Relaxed structures from a DFT study of Sn on Ge's site at the 90° Shockley partial in Ge (Fd-3m)

They can include metastable forms and reference structures, such as a clean host or a free molecule. Learned potentials proposed many of the starting structures, and made any amorphous part.

The defect in the dipole's cell (Ge575Sn), relaxed in r2SCAN:
576
Lattice="19.6782 -19.7375 0.0104 21.9969 19.7375 -0.0297 0 0 16.0607" pbc="T T T"
Ge 20.506 -16.856 0.014
Ge 22.786 -16.019 0.013
Ge 15.736 -13.564 0.012
Ge 22.694 -13.562 0.009
Ge 18.055 -12.736 0.013
Ge 24.972 -12.698 0.006
Ge 11.009 -10.296 0.017
Ge 18.022 -10.269 0.009
Ge 24.942 -10.258 0.003
Ge 20.344 -9.45 0.007
Ge 20.374 -6.987 0.008
Ge 27.255 -7.01 -0.006
Ge 15.732 -6.159 0.002
Ge 22.699 -6.164 0.004
Ge 29.558 -6.219 0.017
Ge 8.613 -6.143 0.009
Ge 29.581 -3.783 0.025
Ge 15.834 -3.69 0.002
Ge 22.804 -3.702 0.005
Ge 3.83 -2.876 0.02
Ge 18.206 -2.879 0.002
Ge 25.136 -2.879 -0.005
Ge 18.52 -0.427 0.01
Ge 1.133 0.415 0.03
Ge 20.854 0.418 -0.01
Ge 35.523 2.817 0.005
Ge 7.674 2.917 -0.006
Ge 21.152 2.87 0.002
Ge 14.358 3.019 0.016
Ge 30.621 3.583 0.028
Ge 23.499 3.702 0.001
Ge 37.826 3.706 -0.005
Ge 16.661 3.765 0.003
Ge 30.651 6.089 0.012
Ge 16.722 6.201 0.005
Ge 23.61 6.164 -0.001
Ge 33.001 6.935 -0.01
Ge 19.027 7.007 -0.002
Ge 25.952 6.975 0.002
Ge 25.982 9.444 -0.002
Ge 12.159 9.458 -0.015
Ge 19.047 9.454 0
Ge 14.459 10.254 0.021
Ge 21.351 10.283 -0.007
Ge 28.315 10.263 0.009
Ge 21.315 12.74 -0.01
Ge 28.29 12.741 -0.005
Ge 16.719 13.509 -0.018
Ge 23.62 13.566 -0.012
Ge 23.524 16.026 -0.014
Ge 18.897 16.837 -0.02
Ge 31.895 -3.091 0.121
Ge 3.498 -0.412 0.081
Ge 7.952 0.45 0.071
Ge 14.433 12.687 0.054
Ge 13.925 0.642 0.274
Sn 32.453 -0.604 0.674
Ge 11.605 0.649 1.304
Ge 34.886 -0.621 1.777
Ge 11.044 3.001 1.841
Ge 12.198 -6.082 1.943
Ge 12.234 -3.577 1.874
Ge 24.338 0.405 1.94
Ge 8.717 7.066 1.937
Ge 17.048 -16.854 2.021
Ge 19.342 -16.014 2.023
Ge 19.236 -13.557 2.018
Ge 26.125 -13.527 1.998
Ge 14.505 -12.796 2.019
Ge 21.538 -12.732 2.014
Ge 14.502 -10.298 2.011
Ge 21.503 -10.274 2.011
Ge 28.377 -10.25 1.982
Ge 16.841 -9.463 2.019
Ge 30.691 -9.496 2.002
Ge 9.839 -9.436 2.025
Ge 23.806 -9.44 2.012
Ge 30.684 -7.078 2.01
Ge 16.875 -6.983 2.022
Ge 23.832 -6.988 2.012
Ge 9.844 -6.926 2.012
Ge 19.22 -6.171 2.017
Ge 26.142 -6.17 2.003
Ge 5.034 -3.687 2.033
Ge 19.326 -3.703 2.021
Ge 26.233 -3.715 2.007
Ge 35.234 -3.024 2.013
Ge 21.675 -2.876 2.009
Ge 28.546 -2.909 2.043
Ge 7.356 -2.826 2.043
Ge 14.678 -2.816 1.987
Ge 21.965 -0.42 1.991
Ge 28.77 -0.439 1.982
Ge 17.491 0.423 2.038
Ge 39.373 0.419 1.983
Ge 4.266 2.886 2.014
Ge 17.718 2.88 2.015
Ge 24.657 2.859 1.995
Ge 34.169 3.525 2.006
Ge 27.053 3.645 1.991
Ge 20.04 3.705 2.011
Ge 6.51 3.768 1.979
Ge 13.273 3.898 1.997
Ge 27.129 6.128 1.998
Ge 34.16 6.05 1.995
Ge 20.146 6.163 2.006
Ge 13.3 6.303 2.01
Ge 29.491 6.924 2.037
Ge 15.61 7.034 2.013
Ge 22.465 6.995 2.005
Ge 29.507 9.429 2.013
Ge 15.612 9.46 2.024
Ge 22.499 9.457 2.003
Ge 17.904 10.281 2.007
Ge 24.821 10.281 2.002
Ge 17.865 12.725 2.004
Ge 24.795 12.748 1.999
Ge 20.152 13.557 1.999
Ge 27.115 13.582 2.002
Ge 20.052 16.008 1.989
Ge 22.331 16.848 1.991
Ge 22.021 19.311 2
Ge 32.975 -6.288 2.108
Ge 15.177 -0.385 2.084
Ge 4.673 0.435 2.087
Ge 31.689 2.801 2.134
Ge 32.962 -3.865 2.156
Ge 7.087 -0.355 2.196
Ge 31.012 0.429 2.534
Ge 11.742 -0.357 3.607
Ge 11.131 -2.765 3.909
Ge 38.204 -0.436 3.949
Ge 35.81 0.365 3.86
Ge 9.888 3.854 3.861
Ge 9.873 6.277 3.921
Ge 20.515 -16.85 4.03
Ge 22.794 -16.009 4.031
Ge 15.731 -13.58 4.021
Ge 22.692 -13.559 4.023
Ge 18.051 -12.749 4.023
Ge 24.979 -12.728 4.016
Ge 11.008 -10.3 4.028
Ge 18.022 -10.283 4.021
Ge 24.939 -10.285 4.015
Ge 20.343 -9.46 4.019
Ge 27.232 -9.466 3.997
Ge 13.336 -9.427 4.009
Ge 20.375 -6.999 4.019
Ge 27.233 -7.039 4.009
Ge 13.351 -6.923 3.985
Ge 29.543 -6.306 4.012
Ge 22.694 -6.168 4.017
Ge 8.683 -6.055 4.03
Ge 15.714 -6.13 4.027
Ge 29.567 -3.9 4.027
Ge 36.34 -3.783 4.045
Ge 22.796 -3.712 4.014
Ge 15.788 -3.649 4.034
Ge 8.671 -3.533 4.023
Ge 3.8 -2.886 4.03
Ge 18.182 -2.864 4.029
Ge 25.116 -2.888 4.011
Ge 3.479 -0.422 4.035
Ge 25.325 -0.43 3.998
Ge 1.153 0.425 4.009
Ge 20.869 0.416 4.034
Ge 27.632 0.382 3.961
Ge 28.157 2.815 4.043
Ge 35.496 2.83 3.985
Ge 14.294 2.908 3.981
Ge 21.164 2.871 4.014
Ge 7.623 3.016 4.014
Ge 16.606 3.711 4.018
Ge 23.512 3.699 4.003
Ge 37.816 3.69 3.99
Ge 16.699 6.164 4.019
Ge 23.621 6.167 4.006
Ge 32.999 6.928 4.013
Ge 19.009 6.983 4.012
Ge 25.966 6.982 4.002
Ge 12.161 7.07 4.014
Ge 19.037 9.435 4.01
Ge 12.154 9.488 4.021
Ge 26.001 9.462 4.003
Ge 14.468 10.238 4.042
Ge 21.34 10.271 4.011
Ge 28.34 10.298 4.012
Ge 21.306 12.728 4.007
Ge 28.338 12.794 4.004
Ge 16.723 13.515 4.027
Ge 23.608 13.554 4.004
Ge 23.504 16.012 3.998
Ge 18.904 16.845 4
Ge 18.498 -0.411 4.086
Ge 14.035 0.446 4.063
Ge 30.638 6.105 4.091
Ge 14.453 12.657 4.078
Ge 31.793 -2.994 4.174
Ge 30.595 3.608 4.167
Ge 8.053 0.628 4.299
Ge 31.209 -0.652 4.769
Ge 10.362 0.641 5.341
Ge 28.888 -0.649 5.77
Ge 39.37 0.412 5.95
Ge 10.923 2.982 5.87
Ge 17.023 -16.863 6.034
Ge 19.325 -16.027 6.036
Ge 19.226 -13.567 6.034
Ge 26.124 -13.51 6.038
Ge 14.555 -12.74 6.028
Ge 21.53 -12.742 6.032
Ge 14.527 -10.262 6.014
Ge 21.492 -10.286 6.03
Ge 28.385 -10.258 6
Ge 23.795 -9.459 6.022
Ge 30.685 -9.462 6.036
Ge 9.837 -9.441 6.038
Ge 16.86 -9.447 6.026
Ge 16.89 -6.978 6.023
Ge 23.813 -7.013 6.025
Ge 30.679 -7.041 6.043
Ge 9.844 -6.936 6.034
Ge 19.231 -6.168 6.025
Ge 26.118 -6.209 6.017
Ge 12.192 -6.09 6.01
Ge 26.173 -3.774 6.023
Ge 5.017 -3.708 6.026
Ge 19.338 -3.707 6.024
Ge 12.221 -3.587 5.984
Ge 28.475 -3.03 6.01
Ge 21.684 -2.875 6.024
Ge 35.172 -2.924 6.025
Ge 7.319 -2.822 6.019
Ge 34.896 -0.455 5.955
Ge 21.97 -0.422 6.039
Ge 24.298 0.425 6.022
Ge 4.273 2.9 6.027
Ge 17.705 2.872 6.028
Ge 24.628 2.877 6.025
Ge 13.233 3.742 5.998
Ge 20.036 3.697 6.019
Ge 26.999 3.691 6.024
Ge 34.319 3.668 6.028
Ge 6.522 3.793 6.042
Ge 34.232 6.144 6.016
Ge 13.268 6.187 6.006
Ge 20.143 6.159 6.019
Ge 27.107 6.161 6.024
Ge 8.733 7.047 5.955
Ge 15.576 6.986 6.029
Ge 22.467 6.984 6.015
Ge 15.596 9.425 6.045
Ge 22.499 9.447 6.015
Ge 29.494 9.463 6.033
Ge 17.898 10.244 6.021
Ge 24.821 10.267 6.013
Ge 17.873 12.685 6.018
Ge 24.79 12.734 6.009
Ge 20.151 13.554 6.014
Ge 27.107 13.564 6.01
Ge 20.062 16.012 6.009
Ge 22.343 16.851 6.009
Ge 22.052 19.32 5.986
Ge 32.978 -6.266 6.084
Ge 32.952 -3.843 6.131
Ge 14.633 -2.815 6.067
Ge 6.807 -0.384 6.127
Ge 4.505 0.433 6.066
Ge 17.319 0.428 6.096
Ge 31.992 2.809 6.138
Ge 29.458 6.979 6.06
Ge 14.893 -0.347 6.203
Ge 32.619 0.395 6.441
Ge 10.231 -0.389 7.619
Ge 10.852 -2.802 7.915
Ge 27.92 0.346 7.857
Ge 36.042 0.378 7.927
Ge 9.891 3.842 7.911
Ge 20.51 -16.854 8.045
Ge 22.79 -16.016 8.043
Ge 15.737 -13.564 8.042
Ge 22.697 -13.558 8.039
Ge 18.055 -12.736 8.043
Ge 24.976 -12.693 8.036
Ge 11.008 -10.295 8.047
Ge 18.022 -10.269 8.04
Ge 24.948 -10.25 8.033
Ge 13.345 -9.454 8.024
Ge 20.344 -9.45 8.038
Ge 27.25 -9.433 8.008
Ge 13.377 -6.965 8.001
Ge 20.373 -6.988 8.038
Ge 27.269 -6.993 8.024
Ge 15.731 -6.159 8.033
Ge 22.697 -6.165 8.034
Ge 29.576 -6.193 8.046
Ge 8.612 -6.142 8.039
Ge 36.325 -3.797 8.009
Ge 8.53 -3.666 8.028
Ge 15.832 -3.69 8.033
Ge 22.799 -3.703 8.036
Ge 18.204 -2.88 8.033
Ge 25.13 -2.879 8.027
Ge 18.516 -0.427 8.042
Ge 25.502 -0.432 7.962
Ge 38.348 -0.436 7.984
Ge 20.848 0.418 8.025
Ge 28.202 2.814 7.987
Ge 35.528 2.818 8.035
Ge 7.675 2.918 8.024
Ge 21.148 2.87 8.033
Ge 14.358 3.018 8.046
Ge 23.495 3.704 8.033
Ge 37.831 3.707 8.026
Ge 16.662 3.762 8.033
Ge 30.647 6.094 8.043
Ge 16.723 6.197 8.035
Ge 23.607 6.165 8.03
Ge 9.866 6.263 7.964
Ge 32.998 6.937 8.02
Ge 12.165 7.036 8.007
Ge 19.028 7.005 8.029
Ge 25.948 6.978 8.033
Ge 25.981 9.447 8.029
Ge 12.16 9.457 8.015
Ge 19.049 9.452 8.032
Ge 14.459 10.253 8.05
Ge 21.352 10.281 8.023
Ge 28.312 10.27 8.041
Ge 21.317 12.738 8.021
Ge 28.288 12.746 8.026
Ge 16.722 13.506 8.013
Ge 23.621 13.564 8.019
Ge 23.527 16.024 8.017
Ge 18.898 16.834 8.013
Ge 29.61 -3.747 8.055
Ge 3.832 -2.876 8.051
Ge 3.505 -0.412 8.112
Ge 1.143 0.417 8.062
Ge 7.953 0.45 8.101
Ge 30.617 3.589 8.066
Ge 14.434 12.686 8.081
Ge 31.923 -2.983 8.174
Ge 13.925 0.641 8.305
Ge 32.489 -0.641 8.711
Ge 11.605 0.649 9.334
Ge 34.799 -0.632 9.759
Ge 12.234 -3.576 9.905
Ge 11.044 3.001 9.871
Ge 19.237 -13.556 10.047
Ge 26.126 -13.526 10.028
Ge 14.505 -12.795 10.048
Ge 21.539 -12.731 10.044
Ge 14.502 -10.298 10.04
Ge 21.504 -10.274 10.041
Ge 28.377 -10.249 10.011
Ge 16.841 -9.463 10.049
Ge 30.691 -9.496 10.03
Ge 23.806 -9.439 10.042
Ge 30.683 -7.078 10.037
Ge 23.833 -6.988 10.041
Ge 9.844 -6.925 10.042
Ge 19.219 -6.171 10.048
Ge 26.142 -6.17 10.033
Ge 12.198 -6.081 9.973
Ge 26.232 -3.716 10.035
Ge 35.224 -3.022 10.037
Ge 21.672 -2.875 10.041
Ge 14.678 -2.816 10.018
Ge 21.961 -0.42 10.024
Ge 28.791 -0.45 9.984
Ge 24.332 0.407 9.974
Ge 39.382 0.42 10.009
Ge 4.268 2.887 10.044
Ge 17.718 2.88 10.047
Ge 24.654 2.861 10.026
Ge 34.173 3.529 10.029
Ge 27.049 3.647 10.021
Ge 20.039 3.705 10.043
Ge 6.512 3.769 10.01
Ge 13.273 3.897 10.027
Ge 27.126 6.13 10.028
Ge 34.16 6.053 10.023
Ge 20.145 6.162 10.038
Ge 13.3 6.302 10.039
Ge 15.611 7.03 10.041
Ge 22.465 6.995 10.037
Ge 8.717 7.067 9.967
Ge 29.505 9.434 10.042
Ge 15.614 9.456 10.05
Ge 22.499 9.457 10.035
Ge 17.905 10.28 10.038
Ge 24.82 10.282 10.034
Ge 17.867 12.724 10.035
Ge 24.796 12.748 10.031
Ge 20.154 13.554 10.029
Ge 27.116 13.584 10.034
Ge 20.054 16.005 10.02
Ge 22.333 16.847 10.021
Ge 22.028 19.31 10.028
Ge 17.052 -16.854 10.05
Ge 19.345 -16.013 10.053
Ge 9.839 -9.434 10.056
Ge 16.874 -6.983 10.052
Ge 32.971 -6.286 10.126
Ge 5.036 -3.686 10.065
Ge 19.324 -3.703 10.052
Ge 28.544 -2.913 10.069
Ge 7.358 -2.826 10.073
Ge 15.176 -0.385 10.117
Ge 4.678 0.436 10.118
Ge 17.489 0.423 10.072
Ge 31.707 2.764 10.138
Ge 29.487 6.932 10.064
Ge 32.959 -3.862 10.18
Ge 7.09 -0.354 10.226
Ge 31.084 0.355 10.418
Ge 11.741 -0.357 11.638
Ge 35.79 0.354 11.849
Ge 11.131 -2.765 11.94
Ge 9.888 3.853 11.891
Ge 15.73 -13.582 12.05
Ge 24.979 -12.728 12.046
Ge 24.939 -10.285 12.045
Ge 20.344 -9.46 12.049
Ge 27.231 -9.467 12.027
Ge 13.336 -9.427 12.039
Ge 20.376 -6.998 12.049
Ge 27.232 -7.04 12.038
Ge 13.351 -6.923 12.016
Ge 29.543 -6.31 12.04
Ge 22.695 -6.167 12.047
Ge 22.799 -3.709 12.043
Ge 25.12 -2.885 12.038
Ge 25.349 -0.427 12.018
Ge 38.196 -0.438 11.958
Ge 1.158 0.426 12.037
Ge 27.665 0.38 11.974
Ge 35.494 2.825 12.007
Ge 14.293 2.908 12.012
Ge 21.164 2.871 12.046
Ge 7.623 3.016 12.044
Ge 16.606 3.711 12.049
Ge 23.512 3.7 12.035
Ge 37.815 3.687 12.017
Ge 16.699 6.164 12.05
Ge 23.621 6.167 12.038
Ge 9.873 6.276 11.95
Ge 33 6.927 12.041
Ge 19.008 6.983 12.043
Ge 25.966 6.982 12.033
Ge 12.161 7.07 12.044
Ge 19.037 9.435 12.041
Ge 12.153 9.487 12.05
Ge 26.002 9.462 12.035
Ge 21.34 10.27 12.042
Ge 28.34 10.297 12.044
Ge 21.306 12.728 12.038
Ge 28.338 12.794 12.036
Ge 23.609 13.554 12.035
Ge 23.505 16.011 12.028
Ge 18.903 16.845 12.027
Ge 20.516 -16.85 12.06
Ge 22.794 -16.009 12.061
Ge 22.692 -13.559 12.053
Ge 18.05 -12.749 12.052
Ge 11.008 -10.301 12.057
Ge 18.023 -10.283 12.051
Ge 8.683 -6.055 12.061
Ge 15.714 -6.13 12.057
Ge 29.567 -3.905 12.051
Ge 36.334 -3.772 12.074
Ge 15.788 -3.648 12.065
Ge 8.671 -3.533 12.054
Ge 3.802 -2.886 12.06
Ge 18.182 -2.864 12.061
Ge 3.483 -0.422 12.064
Ge 18.499 -0.411 12.118
Ge 14.034 0.446 12.095
Ge 20.871 0.416 12.067
Ge 28.161 2.815 12.066
Ge 30.64 6.096 12.103
Ge 14.469 10.234 12.064
Ge 14.454 12.652 12.094
Ge 16.72 13.522 12.053
Ge 31.799 -3.013 12.197
Ge 30.6 3.598 12.16
Ge 8.053 0.628 12.331
Ge 31.231 -0.657 12.702
Ge 10.361 0.64 13.373
Ge 28.927 -0.649 13.78
Ge 10.923 2.982 13.9
Ge 14.53 -10.259 14.044
Ge 28.383 -10.262 14.029
Ge 26.12 -6.207 14.047
Ge 12.192 -6.091 14.04
Ge 26.179 -3.77 14.049
Ge 12.221 -3.588 14.015
Ge 28.483 -3.028 14.034
Ge 7.318 -2.822 14.05
Ge 34.911 -0.443 13.965
Ge 24.319 0.422 14.047
Ge 39.367 0.413 13.963
Ge 13.233 3.743 14.028
Ge 13.268 6.188 14.036
Ge 34.237 6.151 14.044
Ge 8.732 7.044 13.985
Ge 22.467 6.984 14.047
Ge 22.499 9.447 14.046
Ge 17.896 10.247 14.05
Ge 24.821 10.266 14.045
Ge 17.87 12.69 14.046
Ge 24.789 12.734 14.04
Ge 20.149 13.556 14.043
Ge 27.107 13.563 14.041
Ge 20.061 16.014 14.038
Ge 22.342 16.852 14.036
Ge 22.05 19.32 14.007
Ge 17.02 -16.863 14.061
Ge 19.323 -16.028 14.066
Ge 19.225 -13.567 14.064
Ge 26.123 -13.512 14.068
Ge 14.558 -12.736 14.057
Ge 21.529 -12.743 14.062
Ge 21.492 -10.286 14.06
Ge 23.795 -9.459 14.052
Ge 30.683 -9.466 14.065
Ge 9.838 -9.444 14.068
Ge 16.863 -9.445 14.056
Ge 16.892 -6.976 14.053
Ge 23.814 -7.011 14.054
Ge 30.676 -7.046 14.072
Ge 9.844 -6.938 14.065
Ge 32.982 -6.291 14.103
Ge 19.233 -6.167 14.055
Ge 32.956 -3.877 14.144
Ge 5.016 -3.709 14.058
Ge 19.342 -3.705 14.055
Ge 21.689 -2.874 14.053
Ge 35.162 -2.919 14.056
Ge 14.633 -2.815 14.098
Ge 21.984 -0.422 14.066
Ge 4.503 0.432 14.097
Ge 17.319 0.429 14.127
Ge 31.991 2.843 14.131
Ge 4.272 2.899 14.058
Ge 17.705 2.873 14.059
Ge 24.634 2.875 14.053
Ge 20.036 3.698 14.051
Ge 27.006 3.688 14.051
Ge 34.324 3.677 14.052
Ge 6.521 3.792 14.072
Ge 20.143 6.16 14.051
Ge 27.11 6.158 14.052
Ge 15.574 6.989 14.059
Ge 29.464 6.966 14.083
Ge 15.595 9.428 14.074
Ge 29.497 9.454 14.06
Ge 6.806 -0.384 14.159
Ge 14.893 -0.347 14.234
Ge 32.631 0.449 14.325
Ge 10.23 -0.39 15.65
Ge 10.852 -2.802 15.946
Ge 27.948 0.345 15.883
Ge 9.89 3.842 15.941
Ge 27.242 -9.446 16.038
Ge 13.378 -6.965 16.031
Ge 36.324 -3.793 16.037
Ge 25.52 -0.434 15.991
Ge 38.358 -0.431 16.002
Ge 36.057 0.381 15.954
Ge 28.208 2.813 16.015
Ge 9.866 6.263 15.995
Ge 12.165 7.037 16.038
Ge 13.346 -9.454 16.055
Ge 8.529 -3.667 16.058
